Relaxed point defects in Ga3SSe2 (Cmcm)

Each is one defect in a periodic cell, named by the atoms that it adds and removes. Nearby atoms may have rearranged, and its site needn't be the most stable one. Unless it was free, the lattice is the bulk crystal's, which may come from another functional.

One Ga vacancy (Ga35S12Se24, charge +1), relaxed in r2SCAN+rVV10:
71
Lattice="-11.0824 0 0 -5.5412 -9.6 0 0 0 15.9782" pbc="T T T"
Se -14.76 -8.582 1.532
Se -9.279 -5.42 1.52
S -5.626 -5.448 1.546
Se -7.469 -8.77 1.643
Se -7.327 -2.157 1.623
Se -12.965 -5.322 1.662
S -11.095 -2.145 1.749
S -11.024 -8.701 1.764
Ga -5.574 -7.428 2.582
Ga -7.321 -4.416 2.588
Ga -12.865 -7.505 2.66
Ga -9.271 -7.543 2.736
Ga -11.078 -4.282 2.697
Se -3.626 -2.882 2.701
Ga -9.254 -1.093 2.739
Ga -5.541 -1.129 2.925
Ga -1.743 -1.21 2.992
Ga -5.469 -7.339 5.023
Ga -7.36 -4.224 5.026
Ga -3.663 -3.879 5.01
Ga -12.883 -7.428 5.085
Ga -10.997 -4.125 5.13
Ga -9.241 -7.416 5.178
Ga -9.248 -1.022 5.187
Ga -5.517 -0.885 5.364
Ga -1.7 -0.949 5.405
S -5.4 -5.142 5.891
Se -12.984 -5.168 6.106
Se -14.76 -8.436 6.295
S -11.089 -8.363 6.271
Se -9.181 -5.263 6.325
S -10.984 -2.098 6.32
Se -7.375 -2.11 6.329
Se -7.3 -8.321 6.38
Se -3.651 -1.96 6.519
Se -12.944 -7.473 9.605
Se -9.255 -7.481 9.614
Se -7.401 -4.281 9.609
Se -3.719 -4.287 9.605
Se -9.246 -1.072 9.611
Se -1.856 -1.076 9.627
S -5.557 -7.473 9.733
S -11.108 -4.285 9.711
S -5.569 -1.076 9.717
Ga -11.106 -8.596 10.776
Ga -14.834 -8.511 10.778
Ga -7.364 -8.514 10.781
Ga -5.562 -5.39 10.795
Ga -12.913 -5.317 10.777
Ga -9.301 -5.313 10.771
Ga -11.089 -2.205 10.77
Ga -7.366 -2.125 10.777
Ga -3.766 -2.124 10.766
Ga -11.102 -8.605 13.221
Ga -14.842 -8.519 13.228
Ga -7.37 -8.532 13.216
Ga -5.559 -5.396 13.237
Ga -12.919 -5.312 13.218
Ga -9.308 -5.319 13.212
Ga -11.1 -2.204 13.209
Ga -7.362 -2.125 13.211
Ga -3.767 -2.13 13.203
S -5.571 -7.487 14.273
S -11.112 -4.278 14.268
S -5.559 -1.085 14.274
Se -12.945 -7.469 14.38
Se -9.256 -7.481 14.373
Se -7.42 -4.276 14.376
Se -3.716 -4.27 14.397
Se -9.255 -1.086 14.372
Se -1.873 -1.093 14.37

One Ga vacancy (Ga35S12Se24, charge -1), relaxed in r2SCAN+rVV10:
71
Lattice="-11.0824 0 0 -5.5412 -9.6 0 0 0 15.9782" pbc="T T T"
S -5.689 -5.416 1.519
Se -7.507 -8.662 1.575
Se -14.752 -8.555 1.581
Se -9.408 -5.367 1.57
Se -7.39 -2.094 1.592
S -11.099 -8.551 1.723
S -11.127 -2.158 1.73
Se -13.277 -5.205 2.329
Se -3.746 -2.485 2.344
Ga -5.616 -7.398 2.567
Ga -7.367 -4.362 2.573
Ga -9.305 -7.504 2.775
Ga -9.301 -1.101 2.764
Ga -12.886 -7.567 2.869
Ga -11.102 -4.201 2.882
Ga -1.786 -1.108 2.899
Ga -5.608 -0.976 2.892
Ga -3.432 -4.106 4.472
Ga -5.466 -7.395 4.989
Ga -7.301 -4.227 4.996
Ga -9.232 -7.461 5.227
Ga -9.228 -1.057 5.217
Ga -12.788 -7.505 5.285
Ga -10.93 -4.14 5.296
Ga -1.66 -0.986 5.314
Ga -5.501 -0.917 5.306
S -5.241 -5.15 5.646
Se -12.928 -5.212 6.201
Se -3.588 -2.178 6.22
Se -14.773 -8.474 6.349
S -10.991 -8.468 6.424
Se -7.276 -8.38 6.39
Se -9.066 -5.306 6.385
S -10.977 -2.075 6.395
Se -7.339 -2.147 6.353
Se -12.945 -7.481 9.602
Se -9.249 -7.483 9.615
Se -7.387 -4.289 9.619
Se -3.723 -4.293 9.592
Se -9.246 -1.08 9.609
Se -1.867 -1.086 9.6
S -5.557 -7.474 9.729
S -11.101 -4.287 9.699
S -5.562 -1.086 9.701
Ga -11.101 -8.608 10.769
Ga -14.836 -8.521 10.779
Ga -7.359 -8.53 10.776
Ga -5.55 -5.401 10.812
Ga -12.911 -5.32 10.765
Ga -9.297 -5.318 10.771
Ga -11.098 -2.207 10.763
Ga -7.36 -2.126 10.775
Ga -3.764 -2.135 10.763
Ga -11.107 -8.61 13.204
Ga -14.841 -8.524 13.215
Ga -7.367 -8.541 13.209
Ga -12.919 -5.321 13.201
Ga -9.306 -5.32 13.205
Ga -11.105 -2.212 13.198
Ga -7.364 -2.13 13.208
Ga -3.766 -2.141 13.201
Ga -5.551 -5.404 13.253
S -5.566 -7.503 14.279
S -11.114 -4.288 14.264
S -5.559 -1.089 14.271
Se -12.944 -7.476 14.378
Se -9.258 -7.488 14.361
Se -7.419 -4.281 14.381
Se -3.701 -4.28 14.411
Se -9.26 -1.092 14.368
Se -1.872 -1.104 14.37

One Ga vacancy (Ga35S12Se24, charge -3), loosely relaxed in r2SCAN+rVV10:
71
Lattice="-11.0824 0 0 -5.5412 -9.6 0 0 0 15.9782" pbc="T T T"
Se -7.375 -2.122 1.65
Se -3.674 -2.131 1.64
Se -14.829 -8.454 1.704
S -11.067 -8.535 1.695
Se -7.335 -8.516 1.66
Se -12.889 -5.317 1.667
Se -9.193 -5.35 1.672
S -5.49 -5.299 1.651
S -11.057 -2.106 1.734
Ga -9.207 -7.571 2.769
Ga -12.905 -7.542 2.763
Ga -7.199 -4.342 2.757
Ga -3.799 -4.324 2.762
Ga -11.033 -4.181 2.784
Ga -9.252 -0.984 2.764
Ga -5.524 -0.998 2.767
Ga -1.793 -1.014 2.768
Ga -5.579 -7.354 4.404
Ga -12.882 -7.524 5.204
Ga -9.237 -7.549 5.212
Ga -7.221 -4.326 5.207
Ga -3.78 -4.304 5.209
Ga -11.043 -4.184 5.211
Ga -9.262 -1.014 5.202
Ga -5.528 -0.998 5.218
Ga -1.788 -1.049 5.21
Se -14.808 -8.469 6.305
S -11.072 -8.535 6.308
Se -12.9 -5.316 6.341
Se -9.193 -5.336 6.336
S -5.492 -5.313 6.324
S -11.056 -2.115 6.28
Se -7.384 -2.127 6.347
Se -7.36 -8.532 6.352
Se -3.677 -2.131 6.369
Se -12.953 -7.486 9.604
Se -9.257 -7.484 9.607
Se -7.406 -4.284 9.603
Se -3.715 -4.287 9.603
Se -9.254 -1.082 9.603
Se -1.868 -1.087 9.604
S -5.566 -7.483 9.738
S -11.104 -4.284 9.731
S -5.564 -1.086 9.739
Ga -11.106 -8.596 10.786
Ga -14.84 -8.528 10.788
Ga -7.374 -8.532 10.785
Ga -5.562 -5.396 10.786
Ga -12.913 -5.331 10.783
Ga -9.295 -5.325 10.784
Ga -11.101 -2.196 10.783
Ga -7.375 -2.133 10.785
Ga -3.754 -2.134 10.785
Ga -11.104 -8.594 13.227
Ga -14.838 -8.527 13.236
Ga -7.375 -8.53 13.228
Ga -5.562 -5.403 13.229
Ga -12.911 -5.333 13.222
Ga -9.293 -5.331 13.226
Ga -11.1 -2.197 13.223
Ga -7.378 -2.133 13.226
Ga -3.751 -2.13 13.226
S -5.567 -7.488 14.28
S -11.103 -4.286 14.273
S -5.565 -1.087 14.269
Se -12.948 -7.485 14.409
Se -9.257 -7.486 14.407
Se -7.406 -4.286 14.403
Se -3.713 -4.289 14.4
Se -9.256 -1.085 14.409
Se -1.862 -1.085 14.403

One Ga vacancy (Ga35S12Se24, charge -2, atomic moments summing to 0.7 μB), loosely relaxed in r2SCAN+rVV10:
71
Lattice="-11.0824 0 0 -5.5412 -9.6 0 0 0 15.9782" pbc="T T T"
Se -7.413 -8.566 1.595
Se -14.745 -8.529 1.624
S -5.575 -5.352 1.648
Se -9.287 -5.332 1.595
Se -7.359 -2.109 1.627
S -11.055 -8.516 1.691
S -11.063 -2.125 1.721
Se -13.123 -5.211 2.044
Se -3.672 -2.336 2.031
Ga -5.558 -7.343 2.688
Ga -7.291 -4.344 2.692
Ga -12.836 -7.477 2.797
Ga -9.268 -7.481 2.766
Ga -11.084 -4.207 2.815
Ga -9.259 -1.086 2.779
Ga -1.784 -1.087 2.817
Ga -5.497 -0.976 2.799
Ga -3.613 -4.215 4.448
Ga -5.515 -7.361 5.128
Ga -7.287 -4.294 5.132
Ga -12.803 -7.484 5.226
Ga -9.244 -7.469 5.224
Ga -11.002 -4.171 5.242
Ga -9.236 -1.069 5.221
Ga -1.718 -1.035 5.246
Ga -5.487 -0.945 5.228
S -5.409 -5.257 6.047
Se -12.951 -5.249 6.205
Se -3.625 -2.184 6.21
S -11.012 -2.095 6.344
Se -14.755 -8.492 6.351
S -11.018 -8.494 6.359
Se -7.332 -8.463 6.399
Se -9.158 -5.316 6.396
Se -7.335 -2.13 6.352
Se -12.951 -7.478 9.596
Se -9.268 -7.49 9.616
Se -7.403 -4.287 9.609
Se -3.726 -4.291 9.586
Se -9.261 -1.088 9.609
Se -1.879 -1.092 9.6
S -5.564 -7.483 9.732
S -11.114 -4.292 9.714
S -5.568 -1.09 9.711
Ga -11.118 -8.611 10.776
Ga -14.836 -8.525 10.777
Ga -7.374 -8.535 10.776
Ga -5.559 -5.399 10.795
Ga -12.926 -5.325 10.774
Ga -9.304 -5.324 10.775
Ga -11.113 -2.208 10.772
Ga -7.371 -2.131 10.778
Ga -3.77 -2.14 10.774
Ga -11.109 -8.607 13.212
Ga -14.851 -8.527 13.217
Ga -7.374 -8.546 13.213
Ga -5.56 -5.403 13.239
Ga -12.926 -5.324 13.215
Ga -9.31 -5.323 13.213
Ga -11.116 -2.205 13.21
Ga -7.372 -2.141 13.214
Ga -3.769 -2.141 13.217
S -5.575 -7.497 14.277
S -11.117 -4.286 14.271
S -5.571 -1.089 14.272
Se -12.954 -7.484 14.385
Se -9.258 -7.488 14.374
Se -7.42 -4.292 14.394
Se -3.715 -4.287 14.416
Se -9.262 -1.093 14.377
Se -1.88 -1.099 14.393

One Se vacancy (Ga36S12Se23, charge +2), relaxed in r2SCAN+rVV10:
71
Lattice="-11.0824 0 0 -5.5412 -9.6 0 0 0 15.9782" pbc="T T T"
Se -14.725 -8.453 1.566
Se -7.356 -8.503 1.59
Se -9.268 -5.317 1.564
Se -3.625 -2.156 1.555
Se -7.358 -2.11 1.564
S -11.048 -8.524 1.695
S -5.51 -5.301 1.697
S -11.052 -2.109 1.689
Ga -9.24 -7.475 2.787
Ga -5.519 -7.39 2.79
Ga -7.35 -4.251 2.762
Ga -9.223 -1.051 2.757
Ga -1.774 -1.053 2.784
Ga -5.507 -1.038 2.762
Ga -12.842 -7.808 2.917
Ga -3.983 -4.105 2.913
Ga -10.802 -4.035 2.898
Ga -9.235 -7.477 5.223
Ga -5.518 -7.397 5.226
Ga -7.327 -4.273 5.214
Ga -9.238 -1.062 5.211
Ga -1.778 -1.057 5.223
Ga -5.513 -1.012 5.214
Ga -12.839 -7.463 5.349
Ga -3.701 -4.281 5.344
Ga -11.077 -4.198 5.334
S -11.028 -8.535 6.288
S -5.529 -5.316 6.289
S -11.051 -2.095 6.274
Se -14.754 -8.513 6.398
Se -7.355 -8.509 6.397
Se -9.21 -5.321 6.393
Se -7.362 -2.117 6.372
Se -3.666 -2.103 6.404
Se -12.903 -5.315 6.463
Se -12.952 -7.488 9.575
Se -9.267 -7.483 9.575
Se -7.414 -4.291 9.575
Se -3.723 -4.289 9.578
Se -9.261 -1.083 9.582
Se -1.877 -1.087 9.584
S -5.571 -7.484 9.667
S -11.112 -4.285 9.661
S -5.572 -1.088 9.666
Ga -11.109 -8.614 10.738
Ga -14.855 -8.517 10.74
Ga -7.372 -8.521 10.738
Ga -5.568 -5.413 10.743
Ga -12.907 -5.326 10.735
Ga -9.316 -5.321 10.738
Ga -11.109 -2.213 10.738
Ga -7.368 -2.131 10.737
Ga -3.778 -2.127 10.742
Ga -11.11 -8.614 13.179
Ga -14.851 -8.514 13.18
Ga -7.368 -8.52 13.178
Ga -5.562 -5.413 13.183
Ga -12.909 -5.323 13.169
Ga -9.317 -5.32 13.18
Ga -11.11 -2.214 13.18
Ga -7.373 -2.125 13.179
Ga -3.772 -2.127 13.183
Se -12.948 -7.475 14.342
Se -9.265 -7.485 14.341
S -5.569 -7.488 14.257
S -11.117 -4.287 14.255
Se -7.411 -4.286 14.338
Se -3.712 -4.292 14.35
Se -9.267 -1.081 14.338
S -5.572 -1.089 14.251
Se -1.871 -1.082 14.34

One Se vacancy (Ga36S12Se23, charge -2), loosely relaxed in r2SCAN+rVV10:
71
Lattice="-11.0824 0 0 -5.5412 -9.6 0 0 0 15.9782" pbc="T T T"
Se -7.237 -8.441 1.599
Se -9.289 -5.284 1.644
Se -7.344 -2.095 1.608
Se -3.695 -2.002 1.61
S -10.969 -8.551 1.697
Se -14.595 -8.398 1.684
S -5.33 -5.236 1.732
S -11.108 -2.215 1.707
Ga -9.189 -7.445 2.712
Ga -12.549 -7.17 2.748
Ga -11.923 -4.695 2.689
Ga -7.29 -4.303 2.694
Ga -3.338 -4.162 2.737
Ga -9.306 -1.097 2.698
Ga -1.727 -1.042 2.704
Ga -5.39 -7.304 2.772
Ga -5.518 -0.961 2.806
Ga -11.258 -4.297 5.035
Ga -7.339 -4.296 5.137
Ga -9.308 -1.105 5.137
Ga -1.793 -1.074 5.147
Ga -12.874 -7.515 5.185
Ga -9.27 -7.498 5.153
Ga -5.505 -7.374 5.209
Ga -3.755 -4.28 5.182
Ga -5.527 -0.977 5.233
Se -9.298 -5.3 6.24
S -11.1 -2.196 6.166
S -11.035 -8.522 6.321
Se -7.364 -8.511 6.342
S -5.587 -5.311 6.303
Se -7.403 -2.128 6.332
Se -14.796 -8.589 6.382
Se -3.675 -2.089 6.384
Se -12.997 -5.37 6.466
Se -12.95 -7.489 9.615
Se -9.249 -7.48 9.618
Se -7.413 -4.288 9.62
Se -3.716 -4.284 9.611
Se -9.254 -1.092 9.622
Se -1.861 -1.084 9.625
S -5.556 -7.48 9.734
S -11.095 -4.281 9.73
S -5.563 -1.084 9.733
Ga -11.1 -8.597 10.784
Ga -14.839 -8.53 10.792
Ga -7.363 -8.523 10.79
Ga -5.56 -5.396 10.792
Ga -12.906 -5.326 10.771
Ga -9.299 -5.326 10.802
Ga -11.098 -2.204 10.8
Ga -7.368 -2.133 10.792
Ga -3.758 -2.129 10.787
Ga -11.093 -8.597 13.216
Ga -14.834 -8.523 13.231
Ga -7.362 -8.523 13.224
Ga -5.556 -5.395 13.227
Ga -12.903 -5.327 13.201
Ga -9.294 -5.323 13.241
Ga -11.097 -2.199 13.235
Ga -7.367 -2.128 13.226
Ga -3.749 -2.121 13.222
S -5.555 -7.479 14.281
S -11.111 -4.287 14.282
S -5.559 -1.081 14.269
Se -12.936 -7.472 14.39
Se -9.251 -7.487 14.397
Se -7.398 -4.28 14.405
Se -3.696 -4.285 14.39
Se -9.25 -1.082 14.403
Se -1.861 -1.079 14.396

One Se vacancy (Ga36S12Se23, charge +1, atomic moments summing to 0.5 μB), relaxed in r2SCAN+rVV10:
71
Lattice="-11.0824 0 0 -5.5412 -9.6 0 0 0 15.9782" pbc="T T T"
Se -7.348 -8.507 1.562
Se -14.702 -8.442 1.632
Se -9.293 -5.31 1.63
Se -3.641 -2.153 1.612
Se -7.357 -2.116 1.556
S -11.071 -8.479 1.748
S -5.438 -5.304 1.734
S -11.087 -2.184 1.731
Ga -7.317 -4.257 2.743
Ga -9.238 -1.096 2.737
Ga -9.222 -7.48 2.767
Ga -12.835 -7.407 2.848
Ga -5.522 -7.394 2.773
Ga -11.198 -4.274 2.81
Ga -3.652 -4.274 2.844
Ga -1.771 -1.053 2.76
Ga -5.53 -1.01 2.759
Ga -9.209 -7.491 5.201
Ga -5.53 -7.398 5.204
Ga -7.305 -4.262 5.186
Ga -9.235 -1.078 5.177
Ga -5.517 -0.999 5.194
Ga -1.771 -1.039 5.198
Ga -12.834 -7.416 5.319
Ga -3.658 -4.291 5.311
Ga -11.088 -4.209 5.284
S -11.048 -2.099 6.243
Se -14.747 -8.517 6.346
S -11.028 -8.52 6.259
Se -9.195 -5.318 6.346
S -5.511 -5.312 6.257
Se -7.345 -8.51 6.413
Se -7.358 -2.112 6.361
Se -3.664 -2.096 6.366
Se -12.89 -5.303 6.517
Se -12.957 -7.488 9.593
Se -9.272 -7.484 9.589
Se -7.416 -4.289 9.59
Se -3.728 -4.286 9.592
Se -9.266 -1.085 9.591
Se -1.88 -1.088 9.595
S -5.572 -7.486 9.688
S -11.115 -4.285 9.684
S -5.574 -1.089 9.684
Ga -11.113 -8.614 10.756
Ga -14.856 -8.523 10.757
Ga -7.377 -8.523 10.752
Ga -5.571 -5.411 10.758
Ga -12.916 -5.325 10.75
Ga -9.316 -5.322 10.754
Ga -11.113 -2.209 10.754
Ga -7.374 -2.129 10.754
Ga -3.779 -2.126 10.758
Ga -11.11 -8.611 13.192
Ga -14.853 -8.518 13.195
Ga -7.374 -8.522 13.187
Ga -5.566 -5.407 13.196
Ga -12.912 -5.326 13.182
Ga -9.318 -5.322 13.192
Ga -11.112 -2.211 13.192
Ga -7.376 -2.13 13.192
Ga -3.775 -2.128 13.196
S -5.574 -7.485 14.257
S -11.119 -4.288 14.259
S -5.576 -1.088 14.258
Se -1.875 -1.084 14.347
Se -12.952 -7.477 14.355
Se -9.266 -7.484 14.353
Se -7.418 -4.289 14.356
Se -3.713 -4.292 14.36
Se -9.267 -1.084 14.354

One Se vacancy (Ga36S12Se23, charge -1, atomic moments summing to 0.6 μB), relaxed in r2SCAN+rVV10:
71
Lattice="-11.0824 0 0 -5.5412 -9.6 0 0 0 15.9782" pbc="T T T"
Se -7.284 -8.467 1.566
Se -9.341 -5.3 1.648
Se -7.363 -2.108 1.576
Se -3.678 -2.073 1.613
S -11.027 -8.523 1.712
Se -14.631 -8.41 1.667
S -5.37 -5.264 1.742
S -11.126 -2.24 1.724
Ga -9.212 -7.476 2.719
Ga -11.665 -4.562 2.711
Ga -7.318 -4.283 2.711
Ga -9.295 -1.113 2.711
Ga -1.754 -1.043 2.714
Ga -5.447 -7.346 2.76
Ga -12.668 -7.183 2.761
Ga -3.388 -4.256 2.751
Ga -5.529 -0.985 2.773
Ga -11.185 -4.257 5.125
Ga -7.328 -4.281 5.15
Ga -9.275 -1.099 5.147
Ga -9.242 -7.49 5.158
Ga -12.846 -7.443 5.219
Ga -5.519 -7.386 5.194
Ga -3.689 -4.29 5.212
Ga -1.779 -1.055 5.156
Ga -5.529 -0.99 5.201
S -11.078 -2.152 6.195
Se -14.763 -8.549 6.335
S -11.034 -8.519 6.273
Se -9.251 -5.308 6.282
S -5.543 -5.306 6.258
Se -7.385 -2.126 6.342
Se -7.358 -8.509 6.365
Se -3.67 -2.095 6.353
Se -12.947 -5.336 6.504
Se -12.949 -7.49 9.611
Se -9.259 -7.482 9.615
Se -7.407 -4.283 9.614
Se -3.723 -4.28 9.614
Se -9.258 -1.082 9.615
Se -1.864 -1.083 9.619
S -5.56 -7.482 9.721
S -11.102 -4.284 9.72
S -5.569 -1.086 9.721
Ga -11.105 -8.606 10.784
Ga -14.842 -8.522 10.788
Ga -7.366 -8.521 10.782
Ga -5.563 -5.403 10.788
Ga -12.911 -5.327 10.769
Ga -9.301 -5.322 10.787
Ga -11.101 -2.205 10.787
Ga -7.372 -2.127 10.787
Ga -3.764 -2.122 10.785
Ga -11.099 -8.601 13.221
Ga -14.842 -8.52 13.23
Ga -7.366 -8.522 13.22
Ga -5.559 -5.401 13.227
Ga -12.902 -5.323 13.202
Ga -9.305 -5.321 13.229
Ga -11.103 -2.204 13.226
Ga -7.367 -2.13 13.226
Ga -3.761 -2.124 13.225
S -5.563 -7.48 14.286
S -11.112 -4.285 14.288
S -5.564 -1.082 14.283
Se -12.942 -7.471 14.388
Se -9.255 -7.483 14.391
Se -7.408 -4.287 14.398
Se -3.7 -4.288 14.391
Se -9.256 -1.085 14.395
Se -1.866 -1.081 14.388

One S vacancy (Ga36S11Se24, charge -2), loosely relaxed in r2SCAN+rVV10:
71
Lattice="-11.0824 0 0 -5.5412 -9.6 0 0 0 15.9782" pbc="T T T"
Se -14.673 -8.587 1.616
Se -12.993 -5.287 1.64
Se -3.689 -2.186 1.632
Se -7.378 -2 1.605
S -10.947 -8.446 1.696
Se -7.219 -8.393 1.668
Se -9.055 -5.242 1.668
S -11.042 -2.101 1.71
Ga -12.806 -7.452 2.715
Ga -4.467 -4.726 2.687
Ga -11.063 -4.214 2.715
Ga -6.946 -4.155 2.731
Ga -1.797 -1.056 2.717
Ga -5.469 -0.951 2.713
Ga -9.146 -7.403 2.782
Ga -5.22 -7.137 2.76
Ga -9.249 -1.08 2.817
Ga -3.906 -4.376 5.061
Ga -12.876 -7.491 5.159
Ga -9.257 -7.463 5.221
Ga -5.553 -7.427 5.197
Ga -7.366 -4.283 5.18
Ga -11.103 -4.209 5.156
Ga -9.27 -1.082 5.246
Ga -1.811 -1.095 5.162
Ga -5.543 -0.985 5.158
S -11.071 -8.512 6.258
Se -12.996 -5.304 6.271
Se -3.713 -2.184 6.271
S -11.097 -2.136 6.266
Se -7.416 -8.575 6.405
Se -14.741 -8.527 6.402
S -5.617 -5.368 6.373
Se -9.297 -5.312 6.402
Se -7.365 -2.093 6.398
Se -12.937 -7.482 9.607
Se -9.246 -7.487 9.609
Se -7.403 -4.286 9.598
Se -3.702 -4.288 9.604
Se -9.25 -1.091 9.608
Se -1.86 -1.097 9.611
S -5.557 -7.494 9.713
S -11.101 -4.29 9.721
S -5.551 -1.089 9.721
Ga -11.093 -8.605 10.778
Ga -14.831 -8.528 10.772
Ga -7.36 -8.537 10.778
Ga -5.555 -5.407 10.76
Ga -12.902 -5.33 10.788
Ga -9.292 -5.324 10.778
Ga -11.096 -2.21 10.782
Ga -7.359 -2.133 10.774
Ga -3.753 -2.134 10.786
Ga -11.086 -8.599 13.214
Ga -14.827 -8.53 13.209
Ga -7.361 -8.532 13.216
Ga -5.55 -5.403 13.193
Ga -12.897 -5.329 13.227
Ga -9.289 -5.326 13.218
Ga -11.097 -2.203 13.215
Ga -7.356 -2.127 13.208
Ga -3.751 -2.125 13.228
S -5.55 -7.482 14.26
S -11.09 -4.284 14.279
S -5.557 -1.081 14.273
Se -12.936 -7.489 14.386
Se -9.241 -7.483 14.392
Se -7.387 -4.286 14.379
Se -3.714 -4.293 14.387
Se -9.245 -1.09 14.377
Se -1.855 -1.085 14.396

One S vacancy (Ga36S11Se24, charge +1, atomic moments summing to 0.6 μB), loosely relaxed in r2SCAN+rVV10:
71
Lattice="-11.0824 0 0 -5.5412 -9.6 0 0 0 15.9782" pbc="T T T"
Se -9.149 -5.313 1.647
Se -7.345 -2.166 1.641
Se -14.787 -8.478 1.652
S -11.054 -8.516 1.679
Se -7.328 -8.458 1.65
Se -12.984 -5.309 1.658
Se -3.71 -2.191 1.652
S -11.059 -2.121 1.693
Ga -12.845 -7.489 2.771
Ga -9.27 -7.482 2.779
Ga -5.511 -7.253 2.83
Ga -3.897 -4.38 2.815
Ga -7.217 -4.329 2.847
Ga -11.065 -4.184 2.773
Ga -9.264 -1.088 2.773
Ga -1.769 -1.093 2.767
Ga -5.525 -0.981 2.772
Ga -12.831 -7.496 5.204
Ga -9.279 -7.485 5.207
Ga -11.059 -4.188 5.206
Ga -9.262 -1.085 5.203
Ga -1.77 -1.085 5.202
Ga -5.52 -0.97 5.203
Ga -5.511 -7.346 5.301
Ga -7.275 -4.291 5.311
Ga -3.745 -4.291 5.279
S -11.053 -8.519 6.312
S -11.059 -2.117 6.274
Se -14.743 -8.524 6.363
Se -7.37 -8.517 6.355
Se -12.9 -5.325 6.357
Se -9.218 -5.321 6.367
S -5.508 -5.311 6.411
Se -7.364 -2.098 6.378
Se -3.675 -2.106 6.362
Se -12.948 -7.489 9.578
Se -9.255 -7.486 9.584
Se -7.409 -4.281 9.584
Se -3.703 -4.283 9.586
Se -9.248 -1.086 9.578
Se -1.864 -1.086 9.585
S -5.562 -7.493 9.671
S -11.1 -4.285 9.68
S -5.564 -1.084 9.678
Ga -11.103 -8.607 10.744
Ga -14.844 -8.525 10.743
Ga -7.363 -8.525 10.745
Ga -5.558 -5.412 10.726
Ga -12.897 -5.332 10.746
Ga -9.301 -5.324 10.748
Ga -11.094 -2.206 10.743
Ga -7.362 -2.124 10.749
Ga -3.766 -2.12 10.746
Ga -11.1 -8.609 13.18
Ga -14.84 -8.522 13.181
Ga -7.362 -8.526 13.181
Ga -5.556 -5.41 13.157
Ga -12.903 -5.321 13.182
Ga -9.298 -5.318 13.185
Ga -11.097 -2.214 13.183
Ga -7.364 -2.129 13.184
Ga -3.762 -2.127 13.184
S -5.56 -7.478 14.237
S -5.563 -1.087 14.242
Se -12.943 -7.479 14.34
Se -9.253 -7.482 14.339
S -11.102 -4.289 14.252
Se -7.39 -4.292 14.341
Se -3.722 -4.293 14.342
Se -9.255 -1.085 14.344
Se -1.862 -1.087 14.342

One S vacancy (Ga36S11Se24, charge -1, atomic moments summing to 0.6 μB), relaxed in r2SCAN+rVV10:
71
Lattice="-11.0824 0 0 -5.5412 -9.6 0 0 0 15.9782" pbc="T T T"
Se -14.723 -8.541 1.618
Se -13.014 -5.299 1.646
Se -3.72 -2.222 1.644
Se -7.372 -2.073 1.619
S -10.984 -8.475 1.669
Se -7.256 -8.415 1.659
Se -9.089 -5.27 1.66
S -11.057 -2.112 1.678
Ga -12.82 -7.476 2.721
Ga -4.271 -4.606 2.715
Ga -11.077 -4.198 2.727
Ga -1.79 -1.086 2.726
Ga -5.501 -0.961 2.724
Ga -9.194 -7.437 2.77
Ga -5.33 -7.129 2.762
Ga -7.01 -4.253 2.758
Ga -9.265 -1.08 2.781
Ga -3.832 -4.335 5.133
Ga -12.849 -7.491 5.164
Ga -9.259 -7.474 5.203
Ga -5.523 -7.365 5.217
Ga -7.298 -4.292 5.219
Ga -11.08 -4.193 5.164
Ga -9.27 -1.082 5.208
Ga -1.787 -1.093 5.166
Ga -5.524 -0.975 5.165
S -11.057 -8.513 6.272
Se -12.948 -5.311 6.296
S -11.078 -2.126 6.266
Se -3.691 -2.146 6.303
Se -14.741 -8.523 6.364
Se -7.377 -8.544 6.358
Se -9.25 -5.31 6.361
S -5.56 -5.339 6.402
Se -7.362 -2.095 6.364
Se -12.942 -7.486 9.608
Se -9.251 -7.486 9.611
Se -7.409 -4.285 9.603
Se -3.707 -4.288 9.607
Se -9.253 -1.089 9.609
Se -1.865 -1.091 9.611
S -5.561 -7.492 9.706
S -11.101 -4.289 9.714
S -5.562 -1.086 9.712
Ga -11.099 -8.608 10.778
Ga -14.84 -8.526 10.773
Ga -7.362 -8.531 10.776
Ga -5.56 -5.409 10.761
Ga -12.902 -5.33 10.781
Ga -9.299 -5.324 10.78
Ga -11.1 -2.211 10.779
Ga -7.363 -2.13 10.776
Ga -3.763 -2.129 10.779
Ga -11.095 -8.607 13.214
Ga -14.837 -8.528 13.211
Ga -7.365 -8.531 13.214
Ga -5.554 -5.408 13.194
Ga -12.901 -5.328 13.218
Ga -9.296 -5.324 13.22
Ga -11.1 -2.209 13.216
Ga -7.36 -2.125 13.211
Ga -3.759 -2.126 13.22
S -5.558 -7.483 14.268
S -11.1 -4.287 14.285
S -5.561 -1.086 14.28
Se -12.942 -7.487 14.38
Se -9.25 -7.485 14.385
Se -7.39 -4.286 14.377
Se -3.718 -4.293 14.38
Se -9.253 -1.089 14.378
Se -1.862 -1.087 14.388
